Relaxed crystal structures

HfNbInC (P-6m2), relaxed in r2SCAN:
{"group": "P-6m2", "cell": {"a": 3.218, "c": 14.762}, "sites": [["Hf", "2h", "1/3", "2/3", 0.1698], ["Nb", "2i", "2/3", "1/3", 0.337], ["In", "1e", "2/3", "1/3", 0], ["In", "1d", "1/3", "2/3", 0.5], ["C", "2g", 0, 0, 0.2542]]}

Hf6C (R-3), relaxed in r2SCAN:
{"group": "R-3", "cell": {"a": 5.589, "c": 15.601}, "sites": [["Hf", "18f", 0.3268, 0.0009, 0.0853], ["C", "3a", 0, 0, 0]]}

Hf6C (P-3m1), relaxed in r2SCAN:
{"group": "P-3m1", "cell": {"a": 3.228, "c": 15.368}, "sites": [["Hf", "2d", "1/3", "2/3", 0.0839], ["Hf", "2d", "1/3", "2/3", 0.7435], ["Hf", "2d", "1/3", "2/3", 0.4173], ["C", "1a", 0, 0, 0]]}
